Relaxed structures: P-6m2 WN(0001) on P63/mmc Mg(0001)

16 cells of WN(0001) on 13 of Mg(0001), with [11-20] along [7-5-20]; the film is strained by −0.4% and −0.4% in the plane and +0.5% along its normal. The learned potential PET-MAD placed the film on the substrate, for up to three pairs of terminations. DFT then relaxed up to 6 Å on each side of the interface, with the rest of the substrate held and the rest of the film rigid, and the same atoms of each slab alone.

The interface (65 Mg, 64 N and 64 W atoms), relaxed in r2SCAN+rVV10:
193
Lattice="-3.1418 10.8834 0 -7.8544 -8.1625 0 0 0 35.84" pbc="T T F"
Mg -7.854 -4.534 7.114
Mg -4.713 -4.534 7.114
Mg -9.425 -1.814 7.114
Mg -6.283 -1.814 7.114
Mg -3.142 -1.814 7.114
Mg -7.854 0.907 7.114
Mg -4.713 0.907 7.114
Mg -1.571 0.907 7.114
Mg -9.425 3.628 7.114
Mg -6.283 3.628 7.114
Mg -3.142 3.628 7.114
Mg -4.713 6.349 7.114
Mg -3.142 9.07 7.114
Mg -7.853 -6.35 9.73
Mg -6.282 -3.629 9.73
Mg -7.853 -0.908 9.73
Mg -4.711 -0.908 9.73
Mg -1.57 -0.908 9.73
Mg -9.424 1.813 9.73
Mg -6.282 1.813 9.73
Mg -3.14 1.813 9.73
Mg -7.853 4.534 9.73
Mg -4.711 4.534 9.73
Mg -1.57 4.534 9.73
Mg -6.282 7.254 9.73
Mg -3.14 7.254 9.73
Mg -7.854 -4.535 12.328
Mg -4.713 -4.535 12.328
Mg -9.425 -1.814 12.328
Mg -6.284 -1.814 12.328
Mg -3.142 -1.814 12.328
Mg -7.854 0.907 12.328
Mg -4.713 0.907 12.328
Mg -1.571 0.907 12.328
Mg -9.425 3.628 12.328
Mg -6.284 3.628 12.328
Mg -3.142 3.628 12.328
Mg -4.713 6.349 12.328
Mg -3.142 9.069 12.328
Mg -3.213 1.763 14.831
Mg -9.455 1.888 14.831
Mg -6.226 7.239 14.829
Mg -6.308 -3.74 14.917
Mg -7.768 -0.859 14.917
Mg -1.588 -0.91 14.87
Mg -6.322 1.842 14.851
Mg -7.829 4.547 14.851
Mg -4.735 4.515 14.852
Mg -1.673 4.605 14.921
Mg -7.971 -6.366 14.97
Mg -4.662 -0.989 14.962
Mg -3.119 7.356 14.97
Mg -8.236 -4.493 17.438
Mg -6.133 -2.187 17.438
Mg -9.186 -1.525 17.439
Mg -6.281 3.619 17.432
Mg -2.686 0.252 17.499
Mg -5.464 0.727 17.479
Mg -8.246 1.362 17.463
Mg -3.349 3.056 17.461
Mg -9.199 4.349 17.477
Mg -4.191 5.779 17.477
Mg -7.255 6.436 17.46
Mg -5.172 8.417 17.493
Mg -3.15 10.346 17.498
N -6.675 2.003 18.845
N -4.693 4.079 18.845
N -7.479 4.758 18.843
N -7.08 -5.45 18.936
N -5.121 -3.393 18.934
N -7.853 -2.732 18.898
N -3.116 -1.355 18.933
N -5.888 -0.707 18.938
N -8.649 -0.04 18.933
N -1.172 0.635 18.932
N -3.911 1.35 18.855
N -9.43 2.694 18.854
N -1.933 3.393 18.93
N -2.738 6.116 18.939
N -5.507 6.801 18.858
N -3.564 8.841 18.933
W -7.466 -7.044 20.188
W -5.501 -4.996 20.188
W -8.242 -4.313 20.214
W -3.535 -2.946 20.187
W -6.286 -2.276 20.216
W -9.028 -1.602 20.216
W -1.569 -0.918 20.248
W -4.31 -0.242 20.189
W -7.069 0.435 20.19
W -9.826 1.115 20.183
W -2.342 1.8 20.182
W -5.099 2.484 20.153
W -7.854 3.16 20.151
W -3.134 4.524 20.189
W -5.891 5.208 20.154
W -3.926 7.255 20.191
N -7.059 -5.46 21.623
N -5.099 -3.414 21.623
N -7.855 -2.741 21.628
N -3.15 -1.375 21.637
N -5.889 -0.686 21.624
N -8.636 -0.008 21.622
N -1.171 0.686 21.638
N -3.931 1.347 21.575
N -6.67 2.043 21.588
N -9.417 2.697 21.575
N -1.969 3.384 21.616
N -4.719 4.064 21.585
N -7.457 4.735 21.578
N -2.754 6.11 21.625
N -5.505 6.772 21.581
N -3.527 8.821 21.635
W -7.418 -7.052 23.07
W -5.481 -4.997 23.066
W -8.255 -4.328 23.088
W -3.512 -2.978 23.071
W -6.298 -2.28 23.084
W -9.015 -1.602 23.083
W -1.565 -0.91 23.085
W -4.325 -0.228 23.077
W -7.063 0.457 23.066
W -9.808 1.127 23.076
W -2.398 1.809 23.069
W -5.072 2.472 23.056
W -7.885 3.165 23.057
W -3.137 4.528 23.068
W -5.898 5.2 23.061
W -3.954 7.233 23.073
N -7.069 -5.464 24.513
N -5.105 -3.423 24.513
N -7.854 -2.743 24.513
N -3.141 -1.382 24.513
N -5.891 -0.702 24.513
N -8.639 -0.022 24.513
N -1.178 0.658 24.513
N -3.927 1.339 24.513
N -6.676 2.019 24.513
N -9.425 2.699 24.513
N -1.963 3.379 24.513
N -4.712 4.059 24.513
N -7.461 4.74 24.513
N -2.749 6.1 24.513
N -5.498 6.78 24.513
N -3.534 8.821 24.513
W -7.456 -7.047 25.964
W -5.492 -5.006 25.964
W -8.241 -4.326 25.964
W -3.529 -2.966 25.964
W -6.278 -2.286 25.964
W -9.027 -1.606 25.964
W -1.565 -0.925 25.964
W -4.314 -0.245 25.964
W -7.063 0.435 25.964
W -9.812 1.115 25.964
W -2.35 1.796 25.964
W -5.099 2.476 25.964
W -7.849 3.156 25.964
W -3.136 4.516 25.964
W -5.885 5.197 25.964
W -3.921 7.237 25.964
N -7.062 -5.461 27.347
N -5.099 -3.42 27.347
N -7.848 -2.74 27.347
N -3.135 -1.38 27.347
N -5.884 -0.7 27.347
N -8.633 -0.019 27.347
N -1.172 0.661 27.347
N -3.921 1.341 27.347
N -6.67 2.021 27.347
N -9.419 2.702 27.347
N -1.957 3.382 27.347
N -4.706 4.062 27.347
N -7.455 4.742 27.347
N -2.742 6.103 27.347
N -5.492 6.783 27.347
N -3.528 8.823 27.347
W -7.455 -7.045 28.777
W -5.492 -5.004 28.777
W -8.241 -4.324 28.777
W -3.528 -2.964 28.777
W -6.277 -2.283 28.777
W -9.026 -1.603 28.777
W -1.565 -0.923 28.777
W -4.314 -0.243 28.777
W -7.063 0.437 28.777
W -9.812 1.118 28.777
W -2.35 1.798 28.777
W -5.099 2.478 28.777
W -7.848 3.158 28.777
W -3.135 4.519 28.777
W -5.885 5.199 28.777
W -3.921 7.239 28.777

The strained slab of P-6m2 WN(0001) alone (64 N and 64 W atoms), relaxed in r2SCAN+rVV10:
128
Lattice="-3.1418 10.8834 0 -7.8544 -8.1625 0 0 0 23.04" pbc="T T F"
N -7.07 -5.46 6.644
N -5.106 -3.419 6.644
N -7.855 -2.739 6.644
N -3.142 -1.379 6.644
N -5.891 -0.699 6.645
N -8.64 -0.018 6.644
N -1.179 0.662 6.644
N -3.928 1.342 6.645
N -6.677 2.022 6.645
N -9.426 2.702 6.644
N -1.964 3.383 6.644
N -4.713 4.063 6.644
N -7.462 4.743 6.645
N -2.749 6.104 6.644
N -5.498 6.784 6.644
N -3.535 8.825 6.644
W -7.462 -7.048 7.775
W -5.499 -5.007 7.775
W -8.248 -4.327 7.775
W -3.535 -2.966 7.775
W -6.284 -2.286 7.775
W -9.033 -1.606 7.775
W -1.571 -0.926 7.775
W -4.321 -0.246 7.775
W -7.069 0.435 7.775
W -9.819 1.115 7.775
W -2.357 1.795 7.775
W -5.106 2.475 7.775
W -7.855 3.155 7.775
W -3.142 4.516 7.775
W -5.891 5.196 7.775
W -3.928 7.237 7.775
N -7.069 -5.457 9.301
N -5.105 -3.416 9.301
N -7.854 -2.736 9.301
N -3.141 -1.376 9.301
N -5.89 -0.695 9.301
N -8.639 -0.015 9.301
N -1.178 0.665 9.301
N -3.927 1.345 9.301
N -6.676 2.025 9.301
N -9.425 2.706 9.301
N -1.963 3.386 9.301
N -4.713 4.066 9.301
N -7.461 4.746 9.301
N -2.749 6.107 9.301
N -5.498 6.787 9.301
N -3.534 8.828 9.301
W -7.462 -7.046 10.686
W -5.498 -5.005 10.686
W -8.247 -4.325 10.686
W -3.535 -2.965 10.686
W -6.284 -2.285 10.686
W -9.033 -1.604 10.686
W -1.571 -0.924 10.686
W -4.32 -0.244 10.686
W -7.069 0.436 10.686
W -9.818 1.116 10.686
W -2.357 1.797 10.686
W -5.106 2.477 10.686
W -7.855 3.157 10.686
W -3.142 4.518 10.686
W -5.891 5.198 10.686
W -3.928 7.239 10.686
N -7.07 -5.462 12.127
N -5.106 -3.421 12.127
N -7.856 -2.741 12.127
N -3.143 -1.381 12.127
N -5.892 -0.7 12.127
N -8.641 -0.02 12.127
N -1.179 0.66 12.127
N -3.928 1.34 12.127
N -6.677 2.02 12.127
N -9.426 2.701 12.127
N -1.965 3.381 12.127
N -4.714 4.061 12.127
N -7.463 4.741 12.127
N -2.75 6.102 12.127
N -5.499 6.782 12.127
N -3.536 8.822 12.127
W -7.457 -7.046 13.578
W -5.494 -5.005 13.578
W -8.243 -4.325 13.578
W -3.53 -2.964 13.578
W -6.279 -2.284 13.578
W -9.028 -1.604 13.578
W -1.567 -0.924 13.578
W -4.316 -0.243 13.578
W -7.064 0.437 13.578
W -9.814 1.117 13.578
W -2.352 1.797 13.578
W -5.101 2.477 13.578
W -7.85 3.158 13.578
W -3.137 4.518 13.578
W -5.886 5.198 13.578
W -3.923 7.239 13.578
N -7.064 -5.459 14.961
N -5.1 -3.419 14.961
N -7.849 -2.739 14.961
N -3.137 -1.378 14.961
N -5.886 -0.698 14.961
N -8.635 -0.018 14.961
N -1.173 0.662 14.961
N -3.922 1.343 14.961
N -6.671 2.023 14.961
N -9.42 2.703 14.961
N -1.958 3.383 14.961
N -4.707 4.064 14.961
N -7.457 4.744 14.961
N -2.744 6.104 14.961
N -5.493 6.784 14.961
N -3.529 8.825 14.961
W -7.457 -7.043 16.391
W -5.493 -5.003 16.391
W -8.242 -4.323 16.391
W -3.53 -2.962 16.391
W -6.279 -2.282 16.391
W -9.028 -1.602 16.391
W -1.566 -0.921 16.391
W -4.315 -0.241 16.391
W -7.064 0.439 16.391
W -9.813 1.119 16.391
W -2.351 1.799 16.391
W -5.101 2.48 16.391
W -7.85 3.16 16.391
W -3.137 4.52 16.391
W -5.886 5.2 16.391
W -3.922 7.241 16.391

The interface (65 Mg, 64 N and 64 W atoms), relaxed in r2SCAN+rVV10:
193
Lattice="-3.1418 10.8834 0 -7.8544 -8.1625 0 0 0 35.84" pbc="T T F"
Mg -7.854 -4.534 6.633
Mg -4.713 -4.534 6.633
Mg -9.425 -1.814 6.633
Mg -6.283 -1.814 6.633
Mg -3.142 -1.814 6.633
Mg -7.854 0.907 6.633
Mg -4.713 0.907 6.633
Mg -1.571 0.907 6.633
Mg -9.425 3.628 6.633
Mg -6.283 3.628 6.633
Mg -3.142 3.628 6.633
Mg -4.713 6.349 6.633
Mg -3.142 9.07 6.633
Mg -7.853 -6.35 9.249
Mg -6.282 -3.629 9.249
Mg -7.853 -0.908 9.249
Mg -4.711 -0.908 9.249
Mg -1.57 -0.908 9.249
Mg -9.424 1.813 9.249
Mg -6.282 1.813 9.249
Mg -3.14 1.813 9.249
Mg -7.853 4.534 9.249
Mg -4.711 4.534 9.249
Mg -1.57 4.534 9.249
Mg -6.282 7.254 9.249
Mg -3.14 7.254 9.249
Mg -7.854 -4.535 11.846
Mg -4.713 -4.535 11.846
Mg -9.425 -1.814 11.846
Mg -6.284 -1.814 11.846
Mg -3.142 -1.814 11.846
Mg -7.854 0.907 11.846
Mg -4.713 0.907 11.846
Mg -1.571 0.907 11.846
Mg -9.425 3.628 11.846
Mg -6.284 3.628 11.846
Mg -3.142 3.628 11.846
Mg -4.713 6.349 11.846
Mg -3.142 9.069 11.846
Mg -7.81 -6.276 14.45
Mg -6.261 -3.572 14.375
Mg -4.705 -0.923 14.385
Mg -1.583 -0.908 14.391
Mg -6.296 1.738 14.432
Mg -3.107 1.757 14.371
Mg -9.469 1.853 14.431
Mg -7.8 4.545 14.437
Mg -4.692 4.456 14.447
Mg -1.585 4.544 14.415
Mg -6.294 7.249 14.388
Mg -3.224 7.255 14.382
Mg -7.931 -0.91 14.452
Mg -4.787 -4.37 17.003
Mg -7.705 -4.05 16.998
Mg -3.135 -1.864 17.002
Mg -6.281 -1.481 17.018
Mg -4.469 0.799 17.005
Mg -1.242 0.781 17.015
Mg -2.852 3.245 16.988
Mg -6.228 3.335 17.048
Mg -5.024 6.106 17.016
Mg -2.05 6.378 17.013
Mg -3.293 8.988 17.014
Mg -8.084 0.933 17.056
Mg -9.261 3.761 17.051
W -5.562 -5.543 19.447
W -3.514 -3.493 19.413
W -6.282 -2.885 19.424
W -1.6 -1.401 19.422
W -4.371 -0.783 19.41
W -9.787 0.555 19.443
W -2.47 1.313 19.433
W -5.134 2.013 19.45
W -7.877 2.646 19.424
W -3.877 6.78 19.441
W -7.519 -7.611 19.456
W -8.34 -4.92 19.489
W -8.955 -2.184 19.509
W -7.042 -0.099 19.464
W -3.183 4.096 19.526
W -5.919 4.739 19.461
N -6.717 -4.427 20.903
N -4.729 -2.366 20.877
N -7.42 -1.688 20.914
N -2.792 -0.309 20.88
N -5.496 0.386 20.889
N -8.241 1.054 20.908
N -0.848 1.678 20.916
N -3.578 2.437 20.906
N -6.323 3.119 20.906
N -9.067 3.745 20.906
N -1.584 4.433 20.921
N -4.367 5.195 20.921
N -7.117 5.828 20.89
N -2.337 7.168 20.915
N -5.123 7.87 20.879
N -3.157 9.858 20.894
W -7.491 -7.58 22.305
W -5.529 -5.534 22.302
W -8.268 -4.867 22.311
W -3.557 -3.471 22.298
W -6.287 -2.815 22.309
W -9.037 -2.12 22.31
W -1.6 -1.444 22.297
W -4.335 -0.769 22.298
W -7.072 -0.083 22.302
W -9.826 0.594 22.305
W -2.392 1.265 22.309
W -5.131 1.969 22.304
W -7.874 2.637 22.308
W -3.174 4.007 22.311
W -5.923 4.692 22.308
W -3.949 6.742 22.308
N -6.697 -4.393 23.746
N -4.731 -2.344 23.747
N -7.48 -1.668 23.745
N -2.77 -0.308 23.749
N -5.517 0.376 23.746
N -8.262 1.05 23.744
N -3.557 2.42 23.741
N -6.304 3.101 23.742
N -9.056 3.774 23.747
N -1.591 4.454 23.746
N -4.341 5.138 23.745
N -7.093 5.819 23.75
N -2.372 7.175 23.742
N -5.129 7.86 23.745
N -3.163 9.895 23.749
N -0.807 1.731 23.75
W -7.484 -7.565 25.191
W -5.521 -5.524 25.191
W -8.27 -4.844 25.191
W -3.557 -3.483 25.191
W -6.306 -2.803 25.191
W -9.055 -2.123 25.191
W -1.593 -1.443 25.191
W -4.343 -0.762 25.191
W -7.092 -0.082 25.191
W -9.841 0.598 25.191
W -2.379 1.278 25.191
W -5.128 1.958 25.191
W -7.877 2.639 25.191
W -3.164 3.999 25.191
W -5.913 4.679 25.191
W -3.95 6.72 25.191
N -6.698 -4.388 26.567
N -4.734 -2.348 26.567
N -7.483 -1.668 26.567
N -2.771 -0.307 26.567
N -5.52 0.373 26.567
N -8.269 1.053 26.567
N -0.807 1.733 26.567
N -3.556 2.414 26.567
N -6.305 3.094 26.567
N -9.054 3.774 26.567
N -1.593 4.454 26.567
N -4.342 5.134 26.567
N -7.091 5.815 26.567
N -2.378 7.175 26.567
N -5.127 7.855 26.567
N -3.163 9.896 26.567
W -7.484 -7.557 28.102
W -5.521 -5.516 28.102
W -8.27 -4.836 28.102
W -3.557 -3.476 28.102
W -6.306 -2.796 28.102
W -9.055 -2.115 28.102
W -1.593 -1.435 28.102
W -4.343 -0.755 28.102
W -7.092 -0.075 28.102
W -9.841 0.606 28.102
W -2.379 1.286 28.102
W -5.128 1.966 28.102
W -7.877 2.646 28.102
W -3.164 4.007 28.102
W -5.913 4.687 28.102
W -3.95 6.727 28.102
N -6.699 -4.381 29.236
N -4.735 -2.341 29.236
N -7.484 -1.66 29.236
N -2.772 -0.3 29.236
N -5.521 0.38 29.236
N -8.27 1.06 29.236
N -0.808 1.741 29.236
N -3.557 2.421 29.236
N -6.306 3.101 29.236
N -9.055 3.781 29.236
N -1.594 4.462 29.236
N -4.343 5.142 29.236
N -7.092 5.822 29.236
N -2.379 7.182 29.236
N -5.128 7.863 29.236
N -3.165 9.903 29.236

The strained slab of P-6m2 WN(0001) alone (64 N and 64 W atoms), relaxed in r2SCAN+rVV10:
128
Lattice="-3.1418 10.8834 0 -7.8544 -8.1625 0 0 0 23.04" pbc="T T F"
W -7.494 -7.581 6.612
W -5.531 -5.541 6.612
W -8.28 -4.86 6.612
W -3.567 -3.5 6.612
W -6.316 -2.82 6.612
W -9.065 -2.14 6.612
W -1.604 -1.459 6.612
W -4.353 -0.779 6.612
W -7.102 -0.099 6.612
W -9.851 0.581 6.612
W -2.389 1.262 6.612
W -5.138 1.942 6.612
W -7.887 2.622 6.612
W -3.175 3.982 6.612
W -5.923 4.662 6.612
W -3.96 6.703 6.612
N -6.711 -4.417 8.04
N -4.748 -2.376 8.04
N -7.497 -1.696 8.04
N -2.784 -0.335 8.04
N -5.533 0.345 8.04
N -8.282 1.025 8.04
N -0.821 1.705 8.04
N -3.57 2.385 8.04
N -6.319 3.066 8.04
N -9.068 3.746 8.04
N -1.606 4.426 8.04
N -4.355 5.106 8.04
N -7.104 5.787 8.04
N -2.392 7.147 8.04
N -5.141 7.827 8.04
N -3.177 9.868 8.04
W -7.493 -7.574 9.454
W -5.529 -5.534 9.454
W -8.278 -4.853 9.454
W -3.566 -3.493 9.454
W -6.315 -2.813 9.454
W -9.064 -2.133 9.454
W -1.602 -1.453 9.454
W -4.351 -0.772 9.454
W -7.1 -0.092 9.454
W -9.849 0.588 9.454
W -2.387 1.269 9.454
W -5.137 1.949 9.454
W -7.886 2.629 9.454
W -3.173 3.989 9.454
W -5.922 4.67 9.454
W -3.958 6.71 9.454
N -6.705 -4.388 10.906
N -4.741 -2.347 10.906
N -7.49 -1.667 10.906
N -2.777 -0.307 10.906
N -5.526 0.373 10.906
N -8.275 1.054 10.906
N -0.814 1.734 10.906
N -3.563 2.414 10.906
N -6.312 3.094 10.906
N -9.061 3.774 10.906
N -1.599 4.455 10.906
N -4.348 5.135 10.906
N -7.097 5.815 10.906
N -2.385 7.176 10.906
N -5.134 7.856 10.906
N -3.17 9.896 10.906
W -7.49 -7.564 12.346
W -5.527 -5.524 12.346
W -8.276 -4.844 12.346
W -3.563 -3.483 12.346
W -6.312 -2.803 12.346
W -9.061 -2.123 12.346
W -1.599 -1.442 12.346
W -4.348 -0.762 12.346
W -7.098 -0.082 12.346
W -9.847 0.598 12.346
W -2.385 1.278 12.346
W -5.134 1.959 12.346
W -7.883 2.639 12.346
W -3.17 3.999 12.346
W -5.919 4.679 12.346
W -3.956 6.72 12.346
N -6.704 -4.388 13.723
N -4.74 -2.348 13.723
N -7.489 -1.667 13.723
N -2.777 -0.307 13.723
N -5.526 0.373 13.723
N -8.275 1.053 13.723
N -0.813 1.734 13.723
N -3.562 2.414 13.723
N -6.311 3.094 13.723
N -9.06 3.774 13.723
N -1.599 4.455 13.723
N -4.348 5.135 13.723
N -7.097 5.815 13.723
N -2.384 7.175 13.723
N -5.133 7.856 13.723
N -3.169 9.896 13.723
W -7.49 -7.557 15.257
W -5.527 -5.516 15.257
W -8.276 -4.836 15.257
W -3.563 -3.475 15.257
W -6.312 -2.795 15.257
W -9.061 -2.115 15.257
W -1.599 -1.435 15.257
W -4.349 -0.755 15.257
W -7.098 -0.074 15.257
W -9.847 0.606 15.257
W -2.385 1.286 15.257
W -5.134 1.966 15.257
W -7.883 2.646 15.257
W -3.17 4.007 15.257
W -5.92 4.687 15.257
W -3.956 6.728 15.257
N -6.705 -4.381 16.392
N -4.741 -2.34 16.392
N -7.491 -1.66 16.392
N -2.778 -0.3 16.392
N -5.527 0.38 16.392
N -8.276 1.061 16.392
N -0.814 1.741 16.392
N -3.563 2.421 16.392
N -6.312 3.101 16.392
N -9.061 3.781 16.392
N -1.6 4.462 16.392
N -4.349 5.142 16.392
N -7.098 5.822 16.392
N -2.385 7.183 16.392
N -5.134 7.863 16.392
N -3.171 9.903 16.392
